Relaxed surfaces of Pt5Te11IrI4Cu4 (C2/m)

Miller indices refer to the conventional cell with roughly a = 13.9 Å, b = 8.0 Å, c = 23.6 Å, beta = 90.0°. A slab's termination, or an adsorbate's site, needn't be the most stable one. Unless it was free, the lattice is the bulk crystal's, which may come from another functional.

A (001) slab (8 Cu, 8 I, 2 Ir, 10 Pt and 22 Te atoms), relaxed in RPBE with the first 27 atoms held:
50
Lattice="8.0163 0 0 3.9952 6.9498 0 0 0 34.9499" pbc="T T F"
Te 4.003 2.316 12.499
Te 8.01 2.342 12.507
Te 6.023 5.777 12.507
Te 10.025 5.801 12.536
Pt 0 0 13.913
Pt 4.008 0 13.913
Pt 1.998 3.475 13.913
Pt 6.006 3.475 13.913
Te 1.986 1.149 15.291
Te 5.988 1.173 15.319
Te 4.001 4.607 15.319
Te 8.008 4.633 15.327
Te 4.109 2.378 17.818
Te 8.023 2.376 17.969
Te 6.058 5.771 17.969
Te 9.999 5.785 17.99
Pt 4.028 0.074 19.248
Ir 5.952 3.444 19.197
Pt 2.072 3.455 19.248
Pt 0.027 0.015 19.29
Te 2.043 1.182 20.667
Te 6.02 1.211 20.659
Te 4.051 4.616 20.659
I 4.044 2.34 23.838
I 8.052 2.346 23.824
I 6.047 5.812 23.824
I 10.046 5.813 23.824
Te 7.92 2.312 3.92
Te 5.952 5.714 3.92
Te 9.941 5.752 3.902
Pt 11.949 6.914 5.298
Ir 6.063 3.508 5.445
Pt 9.893 3.487 5.352
Pt 7.954 6.839 5.352
Te 1.97 1.14 6.66
Te 5.939 1.141 6.695
Te 3.949 4.581 6.695
Te 7.914 4.579 6.745
Cu 2.033 1.177 25.193
Cu 6.052 1.177 25.193
Cu 4.037 4.66 25.193
Cu 8.047 4.656 25.202
Cu 4.043 2.34 26.492
Cu 8.051 2.342 26.484
Cu 6.043 5.813 26.484
Cu 10.049 5.814 26.483
I 2.037 1.179 27.851
I 6.049 1.179 27.851
I 4.037 4.657 27.851
I 8.046 4.655 27.855

A (001) slab with H added as an adsorbate (8 Cu, 1 H, 8 I, 2 Ir, 10 Pt and 22 Te atoms), relaxed in RPBE with the first 27 atoms held:
51
Lattice="8.0163 0 0 3.9952 6.9498 0 0 0 34.9499" pbc="T T F"
I 2.037 1.179 5.849
I 6.049 1.179 5.849
I 4.037 4.657 5.849
I 8.046 4.655 5.844
Cu 4.043 2.34 7.208
Cu 8.051 2.342 7.216
Cu 6.043 5.813 7.216
Cu 10.049 5.814 7.217
Cu 2.033 1.177 8.506
Cu 6.052 1.177 8.506
Cu 4.037 4.66 8.506
Cu 8.047 4.656 8.498
I 4.044 2.34 9.862
I 8.052 2.346 9.876
I 6.047 5.812 9.876
I 10.046 5.813 9.876
Te 2.043 1.182 13.033
Te 6.02 1.211 13.041
Te 4.051 4.616 13.041
Pt 0.027 0.015 14.41
Pt 4.028 0.074 14.452
Ir 5.952 3.444 14.503
Pt 2.072 3.455 14.452
Te 8.023 2.376 15.731
Te 6.058 5.771 15.731
Te 9.999 5.785 15.71
Te 4.109 2.378 15.882
Te 1.95 1.128 21.08
Te 5.956 1.128 21.081
Te 3.946 4.601 21.081
Te 7.954 4.602 21.08
Pt 5.951 3.443 22.495
Pt 9.959 3.443 22.495
Pt 7.949 6.918 22.495
Pt 11.957 6.918 22.493
Te 3.948 2.284 23.91
Te 7.956 2.284 23.909
Te 5.945 5.759 23.909
Te 9.954 5.759 23.909
Te 5.925 1.14 29.419
Te 3.941 4.571 29.419
Te 7.979 4.618 29.365
Te 1.952 1.131 29.454
Ir 6.035 3.493 30.689
Pt 9.904 3.467 30.781
Pt 7.94 6.86 30.781
Pt 11.933 6.906 30.809
H 4.965 2.874 31.746
Te 7.945 2.296 32.216
Te 5.949 5.745 32.216
Te 9.934 5.748 32.214

A (001) slab with H added as an adsorbate (8 Cu, 1 H, 8 I, 2 Ir, 10 Pt and 22 Te atoms), relaxed in RPBE with the first 27 atoms held:
51
Lattice="8.0163 0 0 3.9952 6.9498 0 0 0 34.9499" pbc="T T F"
I 2.037 1.179 5.849
I 6.049 1.179 5.849
I 4.037 4.657 5.849
I 8.046 4.655 5.844
Cu 4.043 2.34 7.208
Cu 8.051 2.342 7.216
Cu 6.043 5.813 7.216
Cu 10.049 5.814 7.217
Cu 2.033 1.177 8.506
Cu 6.052 1.177 8.506
Cu 4.037 4.66 8.506
Cu 8.047 4.656 8.498
I 4.044 2.34 9.862
I 8.052 2.346 9.876
I 6.047 5.812 9.876
I 10.046 5.813 9.876
Te 2.043 1.182 13.033
Te 6.02 1.211 13.041
Te 4.051 4.616 13.041
Pt 0.027 0.015 14.41
Pt 4.028 0.074 14.452
Ir 5.952 3.444 14.503
Pt 2.072 3.455 14.452
Te 8.023 2.376 15.731
Te 6.058 5.771 15.731
Te 9.999 5.785 15.71
Te 4.109 2.378 15.882
Te 1.949 1.126 21.074
Te 5.955 1.127 21.074
Te 3.945 4.599 21.074
Te 7.953 4.601 21.074
Pt 5.95 3.442 22.489
Pt 9.958 3.442 22.488
Pt 7.948 6.917 22.488
Pt 11.956 6.917 22.486
Te 3.947 2.282 23.904
Te 7.955 2.282 23.902
Te 5.944 5.758 23.902
Te 9.953 5.757 23.903
Te 1.943 1.129 29.424
Te 5.962 1.147 29.38
Te 3.931 4.558 29.41
Te 7.901 4.593 29.371
Ir 6.028 3.478 30.677
Pt 9.89 3.459 30.763
Pt 7.959 6.908 30.798
Pt 11.946 6.896 30.794
H 3.982 1.234 31.763
Te 7.911 2.284 32.192
Te 5.94 5.684 32.182
Te 9.958 5.721 32.203

A (001) slab with S added as an adsorbate (8 Cu, 8 I, 2 Ir, 10 Pt, 1 S and 22 Te atoms), relaxed in RPBE with the first 27 atoms held:
51
Lattice="8.0163 0 0 3.9952 6.9498 0 0 0 34.9499" pbc="T T F"
I 2.037 1.179 5.849
I 6.049 1.179 5.849
I 4.037 4.657 5.849
I 8.046 4.655 5.844
Cu 4.043 2.34 7.208
Cu 8.051 2.342 7.216
Cu 6.043 5.813 7.216
Cu 10.049 5.814 7.217
Cu 2.033 1.177 8.506
Cu 6.052 1.177 8.506
Cu 4.037 4.66 8.506
Cu 8.047 4.656 8.498
I 4.044 2.34 9.862
I 8.052 2.346 9.876
I 6.047 5.812 9.876
I 10.046 5.813 9.876
Te 2.043 1.182 13.033
Te 6.02 1.211 13.041
Te 4.051 4.616 13.041
Pt 0.027 0.015 14.41
Pt 4.028 0.074 14.452
Ir 5.952 3.444 14.503
Pt 2.072 3.455 14.452
Te 8.023 2.376 15.731
Te 6.058 5.771 15.731
Te 9.999 5.785 15.71
Te 4.109 2.378 15.882
Te 1.949 1.128 21.065
Te 5.954 1.128 21.065
Te 3.945 4.6 21.065
Te 7.953 4.602 21.066
Pt 5.95 3.443 22.481
Pt 9.958 3.443 22.48
Pt 7.947 6.918 22.48
Pt 11.956 6.918 22.477
Te 3.946 2.283 23.896
Te 7.955 2.282 23.894
Te 5.943 5.759 23.894
Te 9.953 5.759 23.894
Te 1.94 1.123 29.386
Te 5.979 1.152 29.386
Te 3.979 4.609 29.386
Te 7.917 4.581 29.539
Pt 3.954 0.02 30.812
Pt 1.988 3.418 30.812
Ir 5.881 3.403 30.834
Pt 11.962 6.922 30.806
S 3.987 2.307 31.849
Te 7.935 2.29 32.228
Te 5.94 5.738 32.228
Te 9.962 5.764 32.205

A (001) slab (8 Cu, 8 I, 2 Ir, 10 Pt and 22 Te atoms), relaxed in RPBE with the first 27 atoms held:
50
Lattice="8.0163 0 0 3.9952 6.9498 0 0 0 34.9499" pbc="T T F"
I 2.037 1.179 5.849
I 6.049 1.179 5.849
I 4.037 4.657 5.849
I 8.046 4.655 5.844
Cu 4.043 2.34 7.208
Cu 8.051 2.342 7.216
Cu 6.043 5.813 7.216
Cu 10.049 5.814 7.217
Cu 2.033 1.177 8.506
Cu 6.052 1.177 8.506
Cu 4.037 4.66 8.506
Cu 8.047 4.656 8.498
I 4.044 2.34 9.862
I 8.052 2.346 9.876
I 6.047 5.812 9.876
I 10.046 5.813 9.876
Te 2.043 1.182 13.033
Te 6.02 1.211 13.041
Te 4.051 4.616 13.041
Pt 0.027 0.015 14.41
Pt 4.028 0.074 14.452
Ir 5.952 3.444 14.503
Pt 2.072 3.455 14.452
Te 8.023 2.376 15.731
Te 6.058 5.771 15.731
Te 9.999 5.785 15.71
Te 4.109 2.378 15.882
Te 1.948 1.127 21.071
Te 5.955 1.127 21.071
Te 3.945 4.601 21.071
Te 7.953 4.602 21.07
Pt 5.95 3.443 22.485
Pt 9.958 3.443 22.485
Pt 7.948 6.918 22.485
Pt 11.956 6.918 22.484
Te 3.947 2.283 23.901
Te 7.955 2.284 23.899
Te 5.944 5.759 23.899
Te 9.952 5.758 23.899
Te 5.939 1.145 29.436
Te 3.952 4.578 29.436
Te 7.912 4.578 29.393
Te 1.968 1.139 29.466
Ir 6.059 3.506 30.695
Pt 9.897 3.484 30.777
Pt 7.952 6.844 30.777
Pt 11.951 6.915 30.829
Te 7.924 2.309 32.212
Te 5.951 5.719 32.212
Te 9.943 5.753 32.224
